Relaxed structures: Fm-3m TiN(100) on P-3m1 La2O2Se(0001)

5 cells of TiN(100) on 3 of La2O2Se(0001), with [001] along [11-20]; the film is strained by +0.0% and −3.8% in the plane and +0.9% along its normal. The learned potential PET-MAD placed the film on the substrate, for up to three pairs of terminations. DFT then relaxed up to 6 Å on each side of the interface, with the rest of the substrate held and the rest of the film rigid, and the same atoms of each slab alone.

The interface (18 La, 30 N, 18 O, 9 Se and 30 Ti atoms), relaxed in r2SCAN+rVV10:
105
Lattice="4.074 0 0 -2.037 10.5846 0 0 0 46.08" pbc="T T F"
O -0.002 2.351 6.775
O 2.035 5.879 6.775
O -0.002 9.407 6.775
La 2.034 1.176 7.32
La -0.003 4.704 7.32
La 2.034 8.232 7.32
Se -0.001 0.003 9.4
Se 2.036 3.531 9.4
Se -0.001 7.059 9.4
La 0 2.352 11.473
La 2.037 5.88 11.473
La 0 9.409 11.473
O 2.037 1.176 12.103
O 0 4.704 12.103
O 2.037 8.232 12.103
O 0 2.352 13.873
O 2.037 5.88 13.873
O 0 9.409 13.873
La 2.037 1.176 14.504
La 0 4.704 14.504
La 2.037 8.232 14.504
Se 0 0 16.565
Se 2.037 3.528 16.565
Se 0 7.056 16.565
La 0 2.352 18.626
La 2.037 5.88 18.626
La 0 9.409 18.626
O 2.037 1.176 19.256
O 0 4.704 19.256
O 2.037 8.232 19.256
O 0 2.352 21.026
O 2.037 5.88 21.026
O 0 9.409 21.026
La 2.036 8.227 21.629
La 2.037 1.184 21.658
La 0 4.696 21.681
Se -0.002 7.033 23.575
Se 2.035 10.57 23.644
Se 2.036 3.544 23.96
La -0.003 9.258 25.691
La -0.002 1.957 25.839
La 2.034 6.212 25.85
O 2.034 0.933 26.438
O 2.034 8.8 26.541
O -0.003 6.857 26.609
N -0.004 0.637 28.538
Ti 2.034 9.022 28.526
N -0.004 9.072 28.537
Ti 2.032 0.664 28.582
N 2.034 2.735 28.633
N -0.004 4.786 28.604
Ti -0.003 6.887 28.598
N 2.033 6.886 28.601
Ti 2.034 4.765 28.804
Ti -0.004 2.763 28.857
Ti -0.004 0.566 30.73
N 2.033 0.574 30.705
N -0.003 6.958 30.726
Ti -0.004 9.059 30.704
N 2.034 9.056 30.684
N -0.004 2.709 30.797
Ti 2.033 2.668 30.826
N 2.034 4.823 30.777
Ti -0.003 4.87 30.829
Ti 2.034 6.955 30.754
Ti 2.033 0.581 32.825
Ti -0.003 6.947 32.837
Ti 2.034 9.059 32.825
N -0.004 0.577 32.9
Ti -0.004 2.694 32.866
N 2.033 2.702 32.932
N -0.003 4.825 32.93
Ti 2.034 4.829 32.866
N 2.034 6.95 32.908
N -0.003 9.056 32.884
Ti -0.004 0.589 35.041
N 2.034 0.588 35.008
N -0.003 2.705 35.008
Ti 2.033 2.706 35.041
Ti -0.004 4.823 35.041
N 2.034 4.822 35.008
N -0.003 6.939 35.008
Ti 2.033 6.94 35.041
Ti -0.004 9.057 35.041
N 2.034 9.056 35.008
Ti 2.031 0.586 37.13
Ti -0.006 2.703 37.13
Ti 2.031 4.82 37.13
Ti -0.006 6.937 37.13
Ti 2.031 9.054 37.13
N -0.004 0.586 37.153
N 2.033 2.703 37.153
N -0.004 4.82 37.153
N 2.033 6.937 37.153
N -0.004 9.054 37.153
Ti -0.004 0.586 39.152
Ti 2.033 2.703 39.152
Ti -0.004 4.82 39.152
Ti 2.033 6.936 39.152
Ti -0.004 9.053 39.152
N 2.033 0.589 39.359
N -0.004 2.706 39.359
N 2.033 4.823 39.359
N -0.004 6.94 39.359
N 2.033 9.057 39.359

The strained slab of Fm-3m TiN(100) alone (30 N and 30 Ti atoms), relaxed in r2SCAN+rVV10:
60
Lattice="4.074 0 0 -2.037 10.5846 0 0 0 24" pbc="T T F"
N -0.003 0.584 6.608
N 2.034 2.701 6.608
N -0.003 4.817 6.608
N 2.034 6.934 6.608
N -0.003 9.051 6.608
Ti 2.034 0.584 6.791
Ti -0.003 2.701 6.791
Ti 2.034 4.817 6.791
Ti -0.003 6.934 6.791
Ti 2.034 9.051 6.791
Ti -0.003 0.584 8.818
N 2.034 0.584 8.787
N -0.003 2.701 8.787
Ti 2.034 2.701 8.818
Ti -0.003 4.817 8.818
N 2.034 4.818 8.786
N -0.003 6.934 8.787
Ti 2.034 6.934 8.818
Ti -0.003 9.051 8.818
N 2.034 9.051 8.787
Ti 2.034 0.584 10.888
Ti -0.003 2.701 10.888
Ti 2.034 4.818 10.888
Ti -0.003 6.935 10.888
Ti 2.034 9.052 10.888
N -0.003 0.584 10.953
N 2.034 2.701 10.953
N -0.003 4.818 10.953
N 2.034 6.935 10.953
N -0.003 9.051 10.954
Ti -0.003 0.584 13.084
N 2.035 0.583 13.051
N -0.002 2.7 13.051
Ti 2.034 2.701 13.084
Ti -0.003 4.818 13.084
N 2.035 4.817 13.051
N -0.002 6.934 13.051
Ti 2.034 6.935 13.084
Ti -0.003 9.052 13.084
N 2.035 9.051 13.051
N -0.004 0.582 15.196
Ti 2.032 0.582 15.173
Ti -0.005 2.698 15.173
N 2.033 2.698 15.196
N -0.004 4.815 15.196
Ti 2.032 4.815 15.173
Ti -0.005 6.932 15.173
N 2.033 6.932 15.196
N -0.004 9.049 15.196
Ti 2.032 9.049 15.173
Ti -0.004 0.581 17.195
Ti 2.033 2.698 17.195
Ti -0.004 4.815 17.195
Ti 2.033 6.932 17.195
Ti -0.004 9.049 17.195
N 2.034 0.584 17.402
N -0.003 2.701 17.402
N 2.034 4.818 17.402
N -0.003 6.935 17.402
N 2.034 9.052 17.402
